Relaxed structures: W(110) on ZrN(001) (rock salt structure)

The metal film is strained to fit the substrate, and the learned potential PET-MAD placed it. DFT then relaxed the substrate's upper half and the film's two nearest planes, with the rest of the film rigid.

The substrate's slab alone (16 N and 16 Zr atoms), relaxed in r2SCAN+rVV10:
32
Lattice="3.2365 3.2365 0 -6.4731 6.4731 0 0 0 27.3487" pbc="T T F"
N 0 0 5.5
N -3.236 3.236 5.5
N 0 3.236 5.5
N -3.236 6.473 5.5
Zr -1.618 1.618 5.649
Zr 1.618 1.618 5.649
Zr -4.855 4.855 5.649
Zr -1.618 4.854 5.649
Zr 0 0 7.828
N -1.618 1.618 7.828
N 1.618 1.618 7.828
Zr -3.236 3.237 7.828
Zr 0 3.236 7.828
N -4.855 4.855 7.828
N -1.618 4.855 7.828
Zr -3.236 6.473 7.828
Zr 1.618 1.618 10.108
N 0 3.236 10.143
N 3.236 3.236 10.143
Zr -1.619 4.854 10.108
Zr 1.618 4.854 10.108
N -3.237 6.473 10.143
N 0 6.473 10.143
Zr -1.619 8.091 10.108
Zr 0 3.236 12.305
Zr 3.236 3.236 12.305
Zr -3.237 6.472 12.305
Zr 0 6.472 12.305
N 1.618 1.618 12.454
N -1.619 4.854 12.454
N 1.618 4.854 12.454
N -1.619 8.091 12.454

The strained film alone (24 W atoms), relaxed in r2SCAN+rVV10:
24
Lattice="3.2365 3.2365 0 -6.4731 6.4731 0 0 0 27.3487" pbc="T T F"
W -1.055 1.319 14.781
W 1.642 1.859 14.781
W -3.213 3.477 14.781
W -0.516 4.017 14.781
W -5.371 5.635 14.781
W -2.674 6.174 14.781
W 0.025 0.239 16.951
W -2.132 2.397 16.951
W 0.565 2.936 16.951
W -4.29 4.555 16.951
W -1.593 5.094 16.951
W -3.751 7.252 16.951
W -1.053 1.319 19.203
W 1.644 1.858 19.203
W -3.211 3.476 19.203
W -0.514 4.016 19.203
W -5.369 5.634 19.203
W -2.671 6.173 19.203
W 0.026 0.24 21.439
W -2.132 2.397 21.439
W 0.565 2.937 21.439
W -4.29 4.555 21.439
W -1.593 5.094 21.439
W -3.75 7.252 21.439
